Relaxed crystal structures

KZn(HPO4)(H2PO4)·H2O (P-1), relaxed in r2SCAN+rVV10:
{"group": "P-1", "cell": {"a": 7.546, "b": 7.726, "c": 7.712, "alpha": 65.17, "beta": 85.35, "gamma": 73.32}, "sites": [["K", "2i", 0.143, 0.2734, 0.2073], ["Zn", "2i", 0.2565, 0.7318, 0.0291], ["H", "2i", 0.1523, 0.7846, 0.4282], ["H", "2i", 0.2068, 0.4198, 0.5587], ["H", "2i", 0.447, 0.8335, 0.2732], ["H", "2i", 0.481, 0.7958, 0.5448], ["H", "2i", 0.4541, 0.0172, 0.7318], ["P", "2i", 0.0791, 0.1807, 0.7381], ["P", "2i", 0.3823, 0.5454, 0.7418], ["O", "2i", 0.0269, 0.6949, 0.1577], ["O", "2i", 0.0541, 0.9012, 0.3344], ["O", "2i", 0.1587, 0.3113, 0.5517], ["O", "2i", 0.2345, 0.0055, 0.8601], ["O", "2i", 0.2491, 0.5708, 0.896], ["O", "2i", 0.2773, 0.5806, 0.5642], ["O", "2i", 0.4402, 0.9327, 0.324], ["O", "2i", 0.4792, 0.6619, 0.1762], ["O", "2i", 0.4939, 0.7049, 0.6866]]}

K3La(PO4)2 (P21/m), relaxed in r2SCAN+rVV10:
{"group": "P2_1/m", "cell": {"a": 7.419, "b": 5.616, "c": 9.617, "beta": 90.71}, "sites": [["K", "2e", 0.0107, 0.25, 0.1898], ["K", "2e", 0.3026, 0.25, 0.9167], ["K", "2e", 0.8628, 0.25, 0.5965], ["La", "2e", 0.509, 0.25, 0.2941], ["P", "2e", 0.2942, 0.25, 0.5757], ["P", "2e", 0.7411, 0.25, 0.9155], ["O", "2e", 0.2137, 0.25, 0.4265], ["O", "2e", 0.5021, 0.25, 0.5637], ["O", "2e", 0.6828, 0.25, 0.0695], ["O", "2e", 0.9454, 0.25, 0.9015], ["O", "4f", 0.2329, 0.0251, 0.654], ["O", "4f", 0.3391, 0.5262, 0.1568]]}

YIn(PO4)2 (I-4m2), relaxed in r2SCAN+rVV10:
{"group": "I-4m2", "cell": {"a": 6.786, "c": 5.946}, "sites": [["Y", "2a", 0, 0, 0], ["In", "2c", 0, 0.5, 0.25], ["P", "2b", 0, 0, 0.5], ["P", "2d", 0, 0.5, 0.75], ["O", "8i", 0.1782, 0, 0.6613], ["O", "8i", 0.3251, 0, 0.0851]]}
